Relaxed structures: Na(110) on W2C(111) (ζ-Fe2N structure)

The metal film is strained to fit the substrate, and the learned potential PET-MAD placed it. DFT then relaxed the substrate's upper half and the film's two nearest planes, with the rest of the film rigid.

The strained film alone (32 Na atoms), relaxed in r2SCAN+rVV10:
32
Lattice="7.0126 0 0 0.6849 13.9934 0 0 0 30.2044" pbc="T T F"
Na 5.503 6.65 15.59
Na 2.038 6.471 15.688
Na 7.449 9.861 15.712
Na 2.687 2.837 15.773
Na 1.935 13.394 15.77
Na 5.478 13.573 15.8
Na 6.205 3.115 15.86
Na 3.942 10.089 15.898
Na 4.289 4.877 18.615
Na 0.16 1.267 18.703
Na 0.796 4.849 18.682
Na 5.645 8.305 18.728
Na 2.141 8.369 18.717
Na 6.667 11.785 18.684
Na 3.67 1.326 18.772
Na 3.165 11.904 18.795
Na 2.258 3.105 21.661
Na 5.764 3.105 21.661
Na 3.306 6.604 21.661
Na 6.812 6.604 21.661
Na 0.847 10.102 21.661
Na 4.353 10.102 21.661
Na 1.895 13.6 21.661
Na 5.401 13.6 21.661
Na 3.487 1.356 24.638
Na 6.993 1.356 24.638
Na 1.029 4.854 24.638
Na 4.535 4.854 24.638
Na 2.076 8.353 24.638
Na 5.583 8.353 24.638
Na 3.124 11.851 24.638
Na 6.63 11.851 24.638

The substrate's slab alone (24 C and 48 W atoms), relaxed in r2SCAN+rVV10:
72
Lattice="7.0126 0 0 0.6849 13.9934 0 0 0 30.2044" pbc="T T F"
C 0.563 4.571 5.5
C 4.412 11.567 5.5
C 2.204 1.266 5.622
W 0.336 6.705 5.623
C 6.052 8.263 5.622
W 4.184 13.702 5.623
W 2.642 4.711 5.773
W 6.491 11.707 5.773
W 5.583 4.457 6.158
W 2.419 11.454 6.158
C 5.733 2.38 6.342
C 4.114 6.001 6.308
C 2.569 9.376 6.342
C 0.95 12.998 6.308
W 0.819 2.601 6.373
W 4.668 9.598 6.373
W 3.662 2.369 6.717
W 0.498 9.366 6.717
W 5.795 0.372 6.924
W 2.631 7.369 6.924
W 1.677 0.063 7.44
W 5.526 7.06 7.44
W 0.806 5.139 7.73
W 4.655 12.136 7.73
W 3.631 4.931 8.267
W 7.48 11.927 8.267
W 5.86 3.022 8.517
W 2.696 10.019 8.517
C 3.779 2.855 8.732
C 2.195 6.405 8.719
C 0.615 9.852 8.732
C 6.044 13.402 8.719
W 1.697 2.727 8.983
W 5.546 9.723 8.983
W 3.946 0.824 9.302
W 0.782 7.821 9.302
C 1.859 0.703 9.532
C 0.277 4.201 9.532
C 5.708 7.7 9.532
C 4.126 11.198 9.532
W 6.782 0.566 9.737
W 3.618 7.562 9.737
W 5.833 5.631 10.057
W 2.669 12.628 10.057
W 1.764 5.296 10.5
W 5.612 12.293 10.5
W 3.97 3.547 10.735
W 0.806 10.544 10.735
W 6.747 3.203 11.275
W 3.583 10.199 11.275
W 2.014 1.277 11.578
W 5.862 8.274 11.578
C 6.928 1.091 11.739
C 3.764 8.088 11.739
W 4.802 0.984 11.977
W 1.638 7.981 11.977
W 3.93 6.008 12.226
W 0.766 13.004 12.226
W 6.725 5.756 12.555
C 1.824 6.026 12.636
W 3.561 12.753 12.555
C 5.672 13.023 12.636
C 3.408 2.402 12.686
C 7.256 9.398 12.686
W 1.976 3.947 12.848
W 5.824 10.944 12.848
W 4.883 3.69 13.256
W 1.719 10.687 13.256
C 6.98 3.896 13.54
C 3.816 10.892 13.54
W 7.095 1.893 13.556
W 3.931 8.89 13.556

The strained film alone (32 Na atoms), relaxed in r2SCAN+rVV10:
32
Lattice="7.0126 0 0 0.6849 13.9934 0 0 0 30.2044" pbc="T T F"
Na 0.773 0.311 15.836
Na 4.28 0.311 15.836
Na 1.821 3.809 15.836
Na 5.328 3.809 15.836
Na 2.869 7.307 15.836
Na 6.375 7.307 15.836
Na 3.917 10.806 15.836
Na 7.423 10.806 15.836
Na 3.051 2.06 18.813
Na 6.557 2.06 18.813
Na 0.592 5.558 18.813
Na 4.098 5.558 18.813
Na 1.64 9.056 18.813
Na 5.146 9.056 18.813
Na 2.688 12.555 18.813
Na 6.194 12.555 18.813
Na 0.773 0.311 21.789
Na 4.28 0.311 21.789
Na 1.821 3.809 21.789
Na 5.328 3.809 21.789
Na 2.869 7.307 21.789
Na 6.375 7.307 21.789
Na 3.917 10.806 21.789
Na 7.423 10.806 21.789
Na 3.051 2.06 24.765
Na 6.557 2.06 24.765
Na 0.592 5.558 24.765
Na 4.098 5.558 24.765
Na 1.64 9.056 24.765
Na 5.146 9.056 24.765
Na 2.688 12.555 24.765
Na 6.194 12.555 24.765
